Relaxed point defects in ScRbO2 (Pna21)

Each is one defect in a periodic cell, named by the atoms that it adds and removes. Nearby atoms may have rearranged, and its site needn't be the most stable one. Unless it was free, the lattice is the bulk crystal's, which may come from another functional.

One interstitial He atom (HeO32Rb16Sc16), relaxed in r2SCAN with the lattice free:
65
Lattice="-6.1462 -8.3446 -6.0276 -0.0096 16.6911 0.0072 0.0459 -0.0052 -12.0948" pbc="T T T"
O -5.9 -7.912 -16.154
O -6.016 0.519 -16.246
O -5.283 -2.579 -15.367
O -5.144 5.676 -15.305
Rb -3.344 1.025 -15.244
Sc -3.209 5.23 -15.148
Rb -3.329 9.356 -15.101
Sc -3.421 -3.139 -15.009
O -2.838 4.703 -13.278
O -3.3 -3.676 -13.112
O -3.967 1.676 -12.508
O -0.91 10.937 -12.44
O -0.804 2.503 -12.308
Rb -5.447 5.095 -12.262
O -3.969 9.879 -12.264
Rb -2.74 -1.013 -12.158
Rb -5.917 -3.145 -12.148
Sc -5.817 1.107 -12.052
Sc -2.661 3.116 -12.104
Rb -2.667 7.348 -12.145
Sc -5.856 -7.341 -12.033
Sc -2.783 11.452 -12.014
O -5.865 0.548 -10.159
O -2.934 3.705 -10.238
O -2.884 11.966 -10.108
O -5.217 -2.593 -9.401
O -5.263 5.767 -9.411
O -2.196 6.804 -9.356
O -2.111 -1.615 -9.327
Rb -0.244 3.129 -9.195
Rb -3.285 1.054 -9.118
Sc -3.381 5.239 -9.066
Rb -3.461 9.355 -9.122
Rb -0.303 11.444 -9.086
Sc -3.35 -3.142 -9.024
Sc -0.309 7.331 -9.044
Sc -0.226 15.567 -8.991
O -3.212 4.674 -7.182
O -0.148 7.901 -7.158
O -3.287 -3.671 -7.12
O -0.066 16.08 -7.089
O -0.904 2.517 -6.481
O -3.992 1.585 -6.344
O -3.938 9.896 -6.318
Rb -2.763 7.33 -6.172
O -0.895 11.007 -6.228
Rb -5.882 -3.132 -6.088
Rb -2.755 -1.012 -6.124
Sc -2.749 3.105 -6.071
Rb -5.812 5.155 -6.051
Sc -5.786 -7.371 -5.957
Sc -5.879 1.064 -6.044
Sc -2.811 11.484 -5.957
He -1.468 13.632 -5.078
O -2.84 3.671 -4.183
O -0.004 0.536 -4.1
O -3.099 11.977 -4.051
O -2.123 6.815 -3.452
O -2.24 -1.59 -3.162
Sc -0.244 7.317 -3.051
Rb -0.342 11.524 -3.129
Rb -0.29 3.151 -3.004
Sc -0.344 15.623 -2.971
O -0.139 7.834 -1.144
O -0.071 16.111 -1.072
